Relaxed structures from a DFT study of Te on Si's site next to interstitial F in Si (Fd-3m)

They can include metastable forms, forms that only their symmetry keeps from distorting, and reference structures, such as a clean host or a free molecule. Many lattices were held, and may come from another functional. Learned potentials proposed many of the starting structures, and made any amorphous part.

A supercell with the defect (1 F, 63 Si and 1 Te atoms, charge +1), relaxed in r2SCAN:
65
Lattice="10.8884 0 0 0 0 10.8885 0 -10.8885 0" pbc="T T T"
Si 0.66 -10.188 0.675
Si 3.4 -7.485 0.681
Si 8.838 -7.493 0.69
Si 0.625 -4.817 0.66
Si 6.143 -4.782 0.675
Si 8.845 -2.042 0.682
Si 6.243 -10.088 0.776
Si 3.057 -2.386 1.024
Si 10.202 -8.839 2.043
Si 2.037 -6.15 2.046
Si 7.492 -6.129 2.043
F 2.074 -3.368 2.011
Si 10.18 -3.405 2.045
Si 4.752 -8.817 2.065
Si 4.849 -3.462 2.101
Si 7.513 -0.69 2.065
Si 1.98 -0.594 2.101
Si 3.406 -10.188 3.42
Si 8.852 -10.198 3.412
Si 0.677 -7.493 3.404
Si 6.133 -7.479 3.412
Si 8.836 -4.765 3.405
Si 6.141 -2.036 3.421
Si 3.423 -4.817 3.457
Si 0.625 -2.02 3.457
Si 2.038 -8.838 4.767
Si 7.494 -8.837 4.755
Si 4.779 -6.155 4.793
Si 10.213 -6.117 4.757
Si 2.037 -3.406 4.79
Si 7.492 -3.404 4.768
Si 4.759 -0.682 4.761
Si 10.176 -0.664 4.793
Si 0.669 -10.196 6.117
Si 6.125 -10.205 6.102
Si 3.391 -7.492 6.132
Si 8.851 -7.479 6.117
Si 0.677 -4.765 6.134
Si 6.134 -4.774 6.117
Si 8.838 -2.051 6.132
Si 3.4 -2.041 6.125
Si 4.799 -8.82 7.459
Si 10.214 -8.836 7.475
Si 2.039 -6.128 7.479
Si 7.495 -6.116 7.476
Si 4.753 -3.426 7.455
Si 10.203 -3.403 7.479
Si 2.016 -0.688 7.456
Si 7.511 -0.643 7.46
Si 3.304 -10.086 8.727
Si 6.244 -2.139 8.727
Si 8.868 -10.205 8.844
Si 0.669 -7.477 8.836
Si 6.125 -7.462 8.844
Si 3.408 -4.781 8.828
Si 8.854 -4.773 8.837
Si 0.661 -2.034 8.828
Si 1.98 -3.462 10.121
Si 2.015 -8.816 10.218
Si 7.51 -8.821 10.169
Si 10.177 -6.154 10.193
Si 4.76 -6.121 10.211
Si 7.515 -3.427 10.218
Si 10.209 -0.682 10.211
Te 4.687 -0.756 10.282

A supercell with the defect (1 F, 63 Si and 1 Te atoms, charge +1), relaxed in HSE06:
65
Lattice="10.8884 0 0 0 0 10.8885 0 -10.8885 0" pbc="T T T"
Si 0.659 -10.189 0.675
Si 3.399 -7.486 0.681
Si 8.838 -7.492 0.689
Si 0.628 -4.814 0.663
Si 6.142 -4.782 0.676
Si 8.845 -2.042 0.682
Si 6.241 -10.09 0.774
Si 3.054 -2.388 1.028
Si 10.202 -8.838 2.043
Si 2.038 -6.15 2.046
Si 7.492 -6.129 2.043
F 2.073 -3.369 2.014
Si 10.181 -3.405 2.046
Si 4.751 -8.818 2.064
Si 4.848 -3.461 2.1
Si 7.513 -0.691 2.065
Si 1.981 -0.594 2.1
Si 3.405 -10.189 3.421
Si 8.852 -10.198 3.412
Si 0.677 -7.494 3.405
Si 6.133 -7.479 3.412
Si 8.836 -4.765 3.405
Si 6.141 -2.036 3.422
Si 3.421 -4.814 3.455
Si 0.628 -2.022 3.455
Si 2.038 -8.838 4.768
Si 7.494 -8.837 4.755
Si 4.778 -6.153 4.791
Si 10.213 -6.117 4.757
Si 2.037 -3.406 4.79
Si 7.492 -3.404 4.768
Si 4.76 -0.682 4.761
Si 10.178 -0.665 4.791
Si 0.669 -10.197 6.117
Si 6.125 -10.206 6.103
Si 3.392 -7.492 6.131
Si 8.851 -7.48 6.118
Si 0.676 -4.766 6.134
Si 6.134 -4.774 6.117
Si 8.839 -2.05 6.132
Si 3.4 -2.042 6.125
Si 4.8 -8.819 7.459
Si 10.214 -8.836 7.475
Si 2.039 -6.128 7.479
Si 7.495 -6.116 7.476
Si 4.753 -3.426 7.456
Si 10.203 -3.403 7.478
Si 2.016 -0.689 7.456
Si 7.511 -0.643 7.459
Si 3.305 -10.088 8.729
Si 6.242 -2.137 8.729
Si 8.868 -10.206 8.844
Si 0.668 -7.477 8.837
Si 6.125 -7.463 8.844
Si 3.408 -4.782 8.829
Si 8.854 -4.773 8.837
Si 0.661 -2.035 8.828
Si 1.982 -3.46 10.123
Si 2.015 -8.816 10.218
Si 7.511 -8.82 10.169
Si 10.18 -6.151 10.194
Si 4.76 -6.122 10.211
Si 7.514 -3.427 10.218
Si 10.209 -0.683 10.211
Te 4.691 -0.75 10.277

A supercell with the defect (1 F, 63 Si and 1 Te atoms, charge +1), relaxed in PBEsol:
65
Lattice="10.8884 0 0 0 0 10.8885 0 -10.8885 0" pbc="T T T"
Si 0.661 -10.188 0.674
Si 3.399 -7.487 0.681
Si 8.836 -7.495 0.69
Si 0.627 -4.815 0.665
Si 6.143 -4.782 0.674
Si 8.843 -2.042 0.681
Si 6.242 -10.088 0.772
Si 3.059 -2.384 1.022
Si 10.203 -8.839 2.042
Si 2.038 -6.152 2.046
Si 7.492 -6.129 2.043
F 2.06 -3.382 2.026
Si 10.179 -3.404 2.045
Si 4.752 -8.819 2.064
Si 4.849 -3.463 2.102
Si 7.512 -0.69 2.065
Si 1.979 -0.594 2.102
Si 3.407 -10.189 3.422
Si 8.853 -10.198 3.409
Si 0.677 -7.495 3.405
Si 6.133 -7.478 3.409
Si 8.836 -4.765 3.405
Si 6.141 -2.034 3.422
Si 3.42 -4.816 3.455
Si 0.627 -2.023 3.455
Si 2.039 -8.839 4.768
Si 7.496 -8.835 4.75
Si 4.779 -6.155 4.793
Si 10.214 -6.117 4.756
Si 2.037 -3.406 4.79
Si 7.491 -3.403 4.768
Si 4.758 -0.684 4.762
Si 10.176 -0.664 4.793
Si 0.67 -10.197 6.117
Si 6.128 -10.203 6.097
Si 3.391 -7.494 6.134
Si 8.852 -7.479 6.116
Si 0.677 -4.765 6.134
Si 6.134 -4.772 6.117
Si 8.836 -2.051 6.134
Si 3.399 -2.042 6.127
Si 4.807 -8.819 7.458
Si 10.217 -8.834 7.473
Si 2.04 -6.127 7.479
Si 7.497 -6.114 7.473
Si 4.754 -3.425 7.456
Si 10.204 -3.402 7.478
Si 2.017 -0.687 7.457
Si 7.511 -0.636 7.459
Si 3.308 -10.085 8.726
Si 6.244 -2.134 8.727
Si 8.873 -10.203 8.843
Si 0.67 -7.476 8.836
Si 6.127 -7.457 8.843
Si 3.409 -4.781 8.828
Si 8.855 -4.771 8.836
Si 0.661 -2.033 8.828
Si 1.978 -3.463 10.121
Si 2.016 -8.816 10.216
Si 7.51 -8.821 10.163
Si 10.177 -6.154 10.193
Si 4.759 -6.122 10.212
Si 7.514 -3.427 10.216
Si 10.208 -0.683 10.212
Te 4.672 -0.769 10.296

A supercell with the defect (1 F, 63 Si and 1 Te atoms, charge +1), relaxed in RPBE:
65
Lattice="10.8884 0 0 0 0 10.8885 0 -10.8885 0" pbc="T T T"
Si 0.66 -10.187 0.674
Si 3.4 -7.486 0.681
Si 8.836 -7.494 0.69
Si 0.625 -4.817 0.662
Si 6.143 -4.782 0.675
Si 8.843 -2.041 0.681
Si 6.245 -10.086 0.776
Si 3.07 -2.372 1.011
Si 10.201 -8.839 2.043
Si 2.037 -6.154 2.046
Si 7.491 -6.13 2.044
F 2.065 -3.377 2.02
Si 10.177 -3.405 2.045
Si 4.751 -8.817 2.065
Si 4.85 -3.463 2.102
Si 7.512 -0.691 2.066
Si 1.979 -0.592 2.102
Si 3.407 -10.188 3.422
Si 8.852 -10.198 3.411
Si 0.676 -7.495 3.406
Si 6.133 -7.479 3.411
Si 8.835 -4.765 3.405
Si 6.142 -2.035 3.422
Si 3.422 -4.818 3.457
Si 0.624 -2.021 3.457
Si 2.038 -8.839 4.769
Si 7.495 -8.836 4.753
Si 4.779 -6.156 4.794
Si 10.213 -6.117 4.757
Si 2.036 -3.406 4.793
Si 7.491 -3.404 4.768
Si 4.758 -0.683 4.762
Si 10.175 -0.663 4.794
Si 0.669 -10.196 6.117
Si 6.127 -10.204 6.099
Si 3.391 -7.494 6.134
Si 8.852 -7.479 6.117
Si 0.676 -4.766 6.135
Si 6.135 -4.773 6.117
Si 8.837 -2.051 6.133
Si 3.4 -2.042 6.126
Si 4.805 -8.819 7.459
Si 10.215 -8.835 7.474
Si 2.039 -6.129 7.479
Si 7.497 -6.115 7.474
Si 4.753 -3.427 7.455
Si 10.203 -3.403 7.479
Si 2.016 -0.688 7.456
Si 7.511 -0.638 7.459
Si 3.303 -10.083 8.724
Si 6.247 -2.139 8.724
Si 8.872 -10.205 8.843
Si 0.669 -7.477 8.836
Si 6.127 -7.458 8.844
Si 3.409 -4.782 8.827
Si 8.855 -4.772 8.836
Si 0.661 -2.033 8.827
Si 1.98 -3.463 10.119
Si 2.015 -8.816 10.218
Si 7.511 -8.82 10.165
Si 10.176 -6.155 10.192
Si 4.759 -6.122 10.212
Si 7.515 -3.428 10.218
Si 10.209 -0.683 10.212
Te 4.679 -0.763 10.288
